Relaxed structures: Fm-3m HfC(100) on P4/mmm NbRu(101)

4 cells of HfC(100) on 3 of NbRu(101), with [001] along [10-1]; the film is strained by −1.6% and −1.6% in the plane and +0.7% along its normal. The learned potential PET-MAD placed the film on the substrate, for up to three pairs of terminations. DFT then relaxed up to 6 Å on each side of the interface, with the rest of the substrate held and the rest of the film rigid, and the same atoms of each slab alone.

The interface (20 C, 20 Hf, 18 Nb and 18 Ru atoms), relaxed in r2SCAN+rVV10:
76
Lattice="0 4.559 0 -9.1159 0 0 0 0 36" pbc="T T F"
Nb -6.076 3.106 6.524
Nb -3.038 3.106 6.524
Nb 0.001 3.106 6.524
Ru -7.59 0.832 6.757
Ru -4.551 0.832 6.757
Ru -1.513 0.832 6.757
Ru -7.598 3.11 8.74
Ru -4.559 3.11 8.74
Ru -1.52 3.11 8.74
Nb -9.114 0.823 8.828
Nb -6.075 0.823 8.828
Nb -3.036 0.823 8.828
Ru -7.597 0.763 11.072
Ru -4.558 0.763 11.072
Ru -1.519 0.763 11.072
Nb -6.077 3.042 11.072
Nb -3.039 3.042 11.072
Nb 0 3.042 11.072
Nb -9.107 0.205 13.227
Nb -6.077 0.248 13.245
Nb -3.046 0.205 13.227
Ru -1.519 2.452 13.44
Ru -7.578 2.481 13.461
Ru -4.576 2.481 13.461
Ru -1.518 0.1 15.562
Ru -7.579 0.206 15.608
Ru -4.573 0.206 15.608
Nb -9.102 2.412 15.553
Nb -3.05 2.412 15.553
Nb -6.076 2.542 15.644
Ru -1.518 2.3 17.609
Ru -7.665 2.469 17.73
Ru -4.486 2.467 17.73
Nb -2.975 0.037 17.872
Nb -0.06 0.037 17.872
Nb -6.076 0.462 18.012
C -1.517 1.001 19.508
C -8.358 3.336 19.961
C -3.793 3.336 19.958
C -6.075 0.939 20.204
Hf -1.517 3.317 20.232
Hf -8.323 1.063 20.312
Hf -3.828 1.063 20.312
Hf -6.075 3.235 20.294
C -8.368 1.036 22.513
C -3.782 1.036 22.513
C -6.075 3.295 22.508
C -1.517 3.312 22.485
Hf -6.075 1.02 22.565
Hf -1.517 1.033 22.636
Hf -8.364 3.315 22.574
Hf -3.786 3.315 22.574
Hf -8.354 1.032 24.862
C -6.075 1.032 24.862
Hf -3.796 1.032 24.862
C -1.517 1.032 24.862
C -8.354 3.311 24.862
Hf -6.075 3.311 24.862
C -3.796 3.311 24.862
Hf -1.517 3.311 24.862
Hf -6.074 1.032 27.149
Hf -1.516 1.032 27.149
Hf -8.353 3.312 27.149
Hf -3.795 3.312 27.149
C -8.355 1.031 27.207
C -3.797 1.031 27.207
C -6.077 3.31 27.207
C -1.518 3.31 27.207
Hf -8.354 1.031 29.423
Hf -3.797 1.031 29.423
Hf -6.075 3.311 29.423
Hf -1.518 3.311 29.423
C -6.075 1.03 29.508
C -1.517 1.03 29.508
C -8.354 3.31 29.508
C -3.796 3.31 29.508

The strained slab of Fm-3m HfC(100) alone (20 C and 20 Hf atoms), relaxed in r2SCAN+rVV10:
40
Lattice="0 4.559 0 -9.1159 0 0 0 0 22.4" pbc="T T F"
C -6.074 1.064 6.542
C -1.516 1.064 6.542
C -8.353 3.344 6.542
C -3.795 3.344 6.542
Hf -8.353 1.064 6.62
Hf -3.795 1.064 6.62
Hf -6.074 3.344 6.62
Hf -1.516 3.344 6.62
C -8.353 1.064 8.853
Hf -6.074 1.064 8.894
C -3.795 1.064 8.853
Hf -1.516 1.064 8.894
Hf -8.353 3.344 8.894
C -6.074 3.344 8.853
Hf -3.795 3.344 8.894
C -1.516 3.344 8.853
Hf -8.352 1.065 11.2
C -6.074 1.065 11.2
Hf -3.795 1.065 11.2
C -1.516 1.065 11.2
C -8.352 3.344 11.2
Hf -6.074 3.344 11.2
C -3.795 3.344 11.2
Hf -1.516 3.344 11.2
C -8.354 1.063 13.545
Hf -6.072 1.065 13.487
C -3.796 1.063 13.545
Hf -1.514 1.065 13.487
Hf -8.351 3.345 13.487
C -6.075 3.343 13.545
Hf -3.793 3.345 13.487
C -1.517 3.343 13.545
Hf -8.353 1.064 15.76
C -6.073 1.063 15.846
Hf -3.795 1.064 15.76
C -1.515 1.063 15.846
C -8.352 3.343 15.846
Hf -6.074 3.343 15.76
C -3.794 3.343 15.846
Hf -1.516 3.343 15.76
